Relaxed structures: Im-3m Li(110) on Cm AlGa3N4(010) [wurtzite (11-20)]

20 cells of Li(110) on 3 of AlGa3N4(010), with [1-11] along [102]; the film is strained by +2.2% and −3.2% in the plane and −0.1% along its normal. The learned potential PET-MAD placed the film on the substrate, for up to three pairs of terminations. DFT then relaxed up to 6 Å on each side of the interface, with the rest of the substrate held and the rest of the film rigid, and the same atoms of each slab alone.

The interface (Al36Ga108Li100N144), relaxed in r2SCAN+rVV10:
388
Lattice="5.4764 10.2742 0 -10.9499 10.2742 0 0 0 43.2" pbc="T T F"
N -10.073 10.92 7.335
N -4.597 10.92 7.335
N 0.878 10.92 7.335
N -2.72 3.216 7.444
N -4.572 5.853 7.378
N 0.904 5.853 7.378
N -8.238 8.364 7.391
N -2.763 8.364 7.391
N 2.712 8.364 7.391
N -8.194 13.491 7.444
N -2.719 13.491 7.444
N -4.571 16.127 7.378
Ga 1.083 2.449 7.6
Ga -2.937 5.029 7.585
Ga 2.538 5.029 7.585
Al -4.382 7.612 7.619
Al 1.093 7.612 7.619
Ga -8.393 10.172 7.588
Ga -2.918 10.172 7.588
Ga 2.558 10.172 7.588
Ga -4.392 12.723 7.6
Ga 1.083 12.723 7.6
Ga -2.937 15.303 7.585
Al -4.381 17.886 7.619
Al -1.81 2.589 8.936
Ga -5.489 5.155 8.904
Ga -0.014 5.155 8.904
N -1.826 5.781 8.946
Ga -7.281 7.72 8.915
Ga -1.806 7.72 8.915
Ga 3.67 7.72 8.915
Ga -5.5 10.276 8.904
Ga -0.024 10.276 8.904
Ga 5.451 10.276 8.904
N -7.304 10.965 8.944
N -1.828 10.965 8.944
N 3.647 10.965 8.944
Al -7.285 12.863 8.936
Al -1.809 12.863 8.936
Ga -5.488 15.429 8.904
N -7.3 16.055 8.946
N -1.825 16.055 8.946
N -0.04 3.203 8.954
N -5.439 8.324 8.969
N 0.037 8.324 8.969
N -5.514 13.478 8.954
N -0.039 13.478 8.954
N -5.438 18.598 8.969
N -2.692 3.173 10.543
N -4.567 5.814 10.53
N 0.909 5.814 10.53
N -8.237 8.336 10.537
N -2.762 8.336 10.537
N 2.714 8.336 10.537
N -10.05 10.908 10.524
N -4.575 10.908 10.524
N 0.901 10.908 10.524
N -8.166 13.447 10.543
N -2.691 13.447 10.543
N -4.566 16.088 10.53
Ga 0.919 2.582 10.562
Ga -2.744 5.136 10.555
Ga 2.731 5.136 10.555
Al -4.553 7.716 10.561
Al 0.922 7.716 10.561
Ga -8.212 10.288 10.561
Ga -2.737 10.288 10.561
Ga 2.739 10.288 10.561
Ga -4.555 12.856 10.562
Ga 0.92 12.856 10.562
Ga -2.743 15.41 10.555
Al -4.552 17.991 10.561
Ga 0 -0.001 12.118
Al -1.822 2.587 12.118
N -0.035 3.205 12.118
Ga -5.465 5.158 12.118
Ga 0.01 5.158 12.118
N -1.823 5.774 12.118
Ga -7.298 7.718 12.118
Ga -1.823 7.718 12.118
Ga 3.652 7.718 12.118
N -5.434 8.312 12.118
N 0.042 8.312 12.118
Ga -5.475 10.273 12.118
Ga 0.001 10.273 12.118
N -7.291 10.964 12.118
N -1.816 10.964 12.118
N 3.659 10.964 12.118
Al -7.296 12.861 12.118
Al -1.821 12.861 12.118
N -5.509 13.48 12.118
N -0.034 13.48 12.118
Ga -5.464 15.432 12.118
N -7.298 16.049 12.118
N -1.823 16.049 12.118
N -5.433 18.586 12.118
Ga 0.914 2.581 13.699
N -2.697 3.175 13.699
Ga -2.737 5.136 13.699
Ga 2.738 5.136 13.699
N -4.554 5.827 13.699
N 0.921 5.827 13.699
Al -4.559 7.724 13.699
Al 0.916 7.724 13.699
N -8.247 8.342 13.699
N -2.772 8.342 13.699
N 2.704 8.342 13.699
Ga -8.203 10.295 13.699
Ga -2.727 10.295 13.699
Ga 2.748 10.295 13.699
N -10.036 10.912 13.699
N -4.561 10.912 13.699
N 0.915 10.912 13.699
Ga -4.56 12.855 13.699
Ga 0.915 12.855 13.699
N -8.171 13.449 13.699
N -2.696 13.449 13.699
Ga -2.736 15.41 13.699
N -4.553 16.101 13.699
Al -4.558 17.998 13.699
Ga 0 -0.001 15.28
Al -1.822 2.587 15.28
N -0.035 3.205 15.28
Ga -5.465 5.158 15.28
Ga 0.01 5.158 15.28
N -1.823 5.774 15.28
Ga -7.298 7.718 15.28
Ga -1.823 7.718 15.28
Ga 3.652 7.718 15.28
N -5.434 8.312 15.28
N 0.042 8.312 15.28
Ga -5.475 10.273 15.28
Ga 0.001 10.273 15.28
N -7.291 10.964 15.28
N -1.816 10.964 15.28
N 3.659 10.964 15.28
Al -7.296 12.861 15.28
Al -1.821 12.861 15.28
N -5.509 13.48 15.28
N -0.034 13.48 15.28
Ga -5.464 15.432 15.28
N -7.298 16.049 15.28
N -1.823 16.049 15.28
N -5.433 18.586 15.28
Ga 0.914 2.581 16.86
N -2.697 3.175 16.86
Ga -2.737 5.136 16.86
Ga 2.738 5.136 16.86
N -4.554 5.827 16.86
N 0.921 5.827 16.86
Al -4.559 7.724 16.86
Al 0.916 7.724 16.86
N -8.247 8.342 16.86
N -2.772 8.342 16.86
N 2.704 8.342 16.86
Ga -8.203 10.295 16.86
Ga -2.727 10.295 16.86
Ga 2.748 10.295 16.86
N -10.036 10.912 16.86
N -4.561 10.912 16.86
N 0.915 10.912 16.86
Ga -4.56 12.855 16.86
Ga 0.915 12.855 16.86
N -8.171 13.449 16.86
N -2.696 13.449 16.86
Ga -2.736 15.41 16.86
N -4.553 16.101 16.86
Al -4.558 17.998 16.86
Ga 0 -0.001 18.441
Al -1.822 2.587 18.441
N -0.035 3.205 18.441
Ga -5.465 5.158 18.441
Ga 0.01 5.158 18.441
N -1.823 5.774 18.441
Ga -7.298 7.718 18.441
Ga -1.823 7.718 18.441
Ga 3.652 7.718 18.441
N -5.434 8.312 18.441
N 0.042 8.312 18.441
Ga -5.475 10.273 18.441
Ga 0.001 10.273 18.441
N -7.291 10.964 18.441
N -1.816 10.964 18.441
N 3.659 10.964 18.441
Al -7.296 12.861 18.441
Al -1.821 12.861 18.441
N -5.509 13.48 18.441
N -0.034 13.48 18.441
Ga -5.464 15.432 18.441
N -7.298 16.049 18.441
N -1.823 16.049 18.441
N -5.433 18.586 18.441
Ga 0.918 2.58 20.016
N -2.702 3.185 19.997
Ga -2.738 5.147 20.026
Ga 2.736 5.146 20.023
N -4.555 5.817 20.023
N 0.92 5.825 20.019
Al -4.554 7.717 20.011
Al 0.913 7.726 20.023
N -8.242 8.344 20.029
N -2.764 8.338 20.029
N 2.704 8.343 20.021
Ga -8.201 10.291 20.022
Ga -2.732 10.286 20.023
Ga 2.743 10.29 20.019
N -10.035 10.913 20.023
N -4.562 10.911 20.029
N 0.911 10.91 20.028
Ga -4.565 12.85 20.011
Ga 0.918 12.851 20.007
N -8.176 13.457 20.017
N -2.711 13.462 19.996
Ga -2.735 15.424 20.023
N -4.553 16.101 20.021
Al -4.556 18.002 20.024
Al -1.81 2.589 21.537
Al -1.821 12.859 21.531
Ga -0.003 0.002 21.606
N -0.02 3.21 21.601
Ga -5.459 5.147 21.617
Ga 0.004 5.167 21.601
N -1.827 5.775 21.609
Ga -7.284 7.727 21.62
Ga -1.824 7.717 21.63
Ga 3.649 7.728 21.607
N -5.425 8.307 21.568
N 0.032 8.32 21.594
Ga -5.468 10.256 21.621
Ga -0.01 10.27 21.615
N -7.287 10.961 21.605
N -1.83 10.96 21.614
N 3.654 10.965 21.6
Al -7.293 12.861 21.576
N -5.511 13.486 21.588
N -0.034 13.466 21.576
Ga -5.466 15.439 21.601
N -7.294 16.059 21.599
N -1.814 16.058 21.601
N -5.444 18.597 21.594
N -2.705 3.186 23.097
Ga -4.559 12.848 23.15
N -2.72 13.487 23.102
Ga 0.938 2.596 23.191
Ga -2.723 5.151 23.223
Ga 2.762 5.181 23.197
N -4.55 5.796 23.197
N 0.941 5.851 23.158
Al -4.559 7.694 23.163
Al 0.882 7.762 23.195
N -8.27 8.334 23.204
N -2.762 8.324 23.23
N 2.693 8.358 23.188
Ga -8.191 10.284 23.186
Ga -2.739 10.27 23.208
Ga 2.739 10.302 23.193
N -10.029 10.928 23.18
N -4.569 10.911 23.215
N 0.891 10.895 23.214
Ga 0.937 12.837 23.155
N -8.152 13.472 23.184
Ga -2.724 15.462 23.186
N -4.563 16.11 23.184
Al -4.588 18.021 23.192
Al -1.629 12.8 24.404
Al -1.676 2.526 24.454
N -5.529 8.292 24.578
Al -7.133 12.761 24.593
N 0.003 13.475 24.694
Ga 0.014 0.045 24.807
N -0.012 3.212 24.789
Ga -5.446 5.139 24.847
Ga 0.054 5.22 24.77
N -1.82 5.672 24.823
Ga -7.293 7.656 24.822
Ga 3.655 7.756 24.796
N 0.025 8.291 24.792
Ga -5.502 10.163 24.834
N -7.334 10.937 24.802
N -1.896 11.032 24.812
N 3.629 11.001 24.784
N -5.414 13.448 24.786
Ga -5.494 15.454 24.784
N -1.89 15.949 24.846
N -7.356 16.038 24.825
N -5.423 18.608 24.768
Ga -1.84 7.632 24.891
Ga 0.001 10.267 24.875
Li -8.638 9.728 25.791
Li -4.11 12.133 25.804
Li -3.235 14.786 25.808
Li 2.358 4.623 25.937
Li 1.361 7.19 25.873
Li -2.983 9.827 25.981
Li 2.358 9.968 25.978
Li -4.165 17.427 25.966
Li 1.131 2.208 26.131
Li -3.105 5.777 26.273
Li -4.898 7.921 26.311
Li 1.043 13.181 26.261
Li -0.974 4.186 26.554
Li -1.223 11.616 26.608
Li -1.347 1.264 26.673
Li -6.912 11.193 26.717
Li -5.765 13.898 26.693
Li -1.44 16.2 26.726
Li -6.868 16.498 26.703
Li -5.91 19.118 26.681
Li -0.396 8.628 26.83
Li -7.646 8.063 28.39
Li 1.408 5.307 28.536
Li -2.865 8.378 28.481
Li -9.611 10.4 28.545
Li 2.661 8.009 28.578
Li -5.306 9.976 28.593
Li 0.869 10.86 28.551
Li -3.679 15.473 28.602
Li -4.83 6.047 28.727
Li -7.882 12.837 28.729
Li -1.112 13.829 28.703
Li -3.018 3.304 28.792
Li -1.352 6.017 28.878
Li -4.459 12.7 28.86
Li -0.084 2.849 29.008
Li -2.197 11.119 29.05
Li -6.575 15.259 29.119
Li -5.256 17.892 29.099
Li 3.943 10.504 29.151
Li -0.834 4.422 31.25
Li -3.845 4.936 31.25
Li 0.536 6.991 31.25
Li -2.476 7.504 31.25
Li -5.487 8.018 31.25
Li -8.499 8.532 31.25
Li 1.905 9.559 31.25
Li -1.107 10.073 31.25
Li -4.118 10.587 31.25
Li -7.13 11.1 31.25
Li -10.141 11.614 31.25
Li 3.274 12.128 31.25
Li 0.262 12.641 31.25
Li -2.749 13.155 31.25
Li -5.761 13.669 31.25
Li -8.772 14.182 31.25
Li -1.38 15.724 31.25
Li -4.391 16.237 31.25
Li -7.403 16.751 31.25
Li -6.034 19.32 31.25
Li -0.01 2.883 33.663
Li -3.022 3.397 33.663
Li 1.359 5.452 33.663
Li -1.653 5.965 33.663
Li -4.664 6.479 33.663
Li 2.728 8.02 33.663
Li -0.284 8.534 33.663
Li -3.295 9.048 33.663
Li -6.306 9.562 33.663
Li -9.318 10.075 33.663
Li 4.097 10.589 33.663
Li 1.085 11.103 33.663
Li -1.926 11.616 33.663
Li -4.937 12.13 33.663
Li -7.949 12.644 33.663
Li -0.557 14.185 33.663
Li -3.568 14.699 33.663
Li -6.58 15.212 33.663
Li -2.199 17.267 33.663
Li -5.211 17.781 33.663
Li -0.831 4.427 36.021
Li -3.842 4.941 36.021
Li 0.538 6.996 36.021
Li -2.473 7.509 36.021
Li -5.485 8.023 36.021
Li -8.496 8.537 36.021
Li 1.907 9.564 36.021
Li -1.104 10.078 36.021
Li -4.116 10.591 36.021
Li -7.127 11.105 36.021
Li -10.138 11.619 36.021
Li 3.276 12.133 36.021
Li 0.265 12.646 36.021
Li -2.747 13.16 36.021
Li -5.758 13.674 36.021
Li -8.769 14.188 36.021
Li -1.377 15.729 36.021
Li -4.389 16.242 36.021
Li -7.4 16.756 36.021
Li -6.031 19.325 36.021

The strained slab of Im-3m Li(110) alone (Li100), relaxed in r2SCAN+rVV10:
100
Lattice="5.4764 10.2742 0 -10.9499 10.2742 0 0 0 23.04" pbc="T T F"
Li -0.847 4.493 6.753
Li -3.858 5.006 6.753
Li 0.522 7.061 6.753
Li -2.489 7.575 6.753
Li -5.5 8.089 6.753
Li -8.512 8.602 6.753
Li 1.892 9.63 6.753
Li -1.12 10.143 6.753
Li -4.131 10.657 6.753
Li -7.143 11.171 6.753
Li -10.154 11.685 6.753
Li 3.261 12.198 6.753
Li 0.249 12.712 6.753
Li -2.762 13.226 6.753
Li -5.774 13.739 6.753
Li -8.785 14.253 6.753
Li -1.393 15.794 6.753
Li -4.404 16.308 6.753
Li -7.416 16.822 6.753
Li -6.047 19.39 6.753
Li -0.024 2.95 9.109
Li -3.036 3.464 9.109
Li 1.345 5.518 9.109
Li -1.667 6.032 9.109
Li -4.678 6.546 9.109
Li 2.714 8.087 9.109
Li -0.298 8.601 9.109
Li -3.309 9.114 9.109
Li -6.321 9.628 9.109
Li -9.332 10.142 9.109
Li 4.083 10.656 9.109
Li 1.071 11.169 9.109
Li -1.94 11.683 9.109
Li -4.951 12.197 9.109
Li -7.963 12.71 9.109
Li -0.571 14.252 9.109
Li -3.582 14.765 9.109
Li -6.594 15.279 9.109
Li -2.213 17.334 9.109
Li -5.225 17.848 9.109
Li -0.849 4.487 11.517
Li -3.86 5.001 11.517
Li 0.52 7.056 11.517
Li -2.491 7.569 11.517
Li -5.503 8.083 11.517
Li -8.514 8.597 11.517
Li 1.889 9.624 11.517
Li -1.122 10.138 11.517
Li -4.133 10.652 11.517
Li -7.145 11.165 11.517
Li -10.156 11.679 11.517
Li 3.258 12.193 11.517
Li 0.247 12.707 11.517
Li -2.764 13.22 11.517
Li -5.776 13.734 11.517
Li -8.787 14.248 11.517
Li -1.395 15.789 11.517
Li -4.407 16.302 11.517
Li -7.418 16.816 11.517
Li -6.049 19.385 11.517
Li -0.026 2.948 13.93
Li -3.037 3.462 13.93
Li 1.343 5.517 13.93
Li -1.668 6.031 13.93
Li -4.68 6.544 13.93
Li 2.712 8.085 13.93
Li -0.299 8.599 13.93
Li -3.31 9.113 13.93
Li -6.322 9.627 13.93
Li -9.333 10.14 13.93
Li 4.082 10.654 13.93
Li 1.07 11.168 13.93
Li -1.941 11.681 13.93
Li -4.953 12.195 13.93
Li -7.964 12.709 13.93
Li -0.572 14.25 13.93
Li -3.584 14.764 13.93
Li -6.595 15.277 13.93
Li -2.215 17.332 13.93
Li -5.226 17.846 13.93
Li -0.846 4.492 16.287
Li -3.858 5.006 16.287
Li 0.523 7.061 16.287
Li -2.489 7.574 16.287
Li -5.5 8.088 16.287
Li -8.511 8.602 16.287
Li 1.892 9.629 16.287
Li -1.119 10.143 16.287
Li -4.131 10.657 16.287
Li -7.142 11.17 16.287
Li -10.154 11.684 16.287
Li 3.261 12.198 16.287
Li 0.25 12.711 16.287
Li -2.762 13.225 16.287
Li -5.773 13.739 16.287
Li -8.785 14.253 16.287
Li -1.393 15.794 16.287
Li -4.404 16.308 16.287
Li -7.416 16.821 16.287
Li -6.046 19.39 16.287
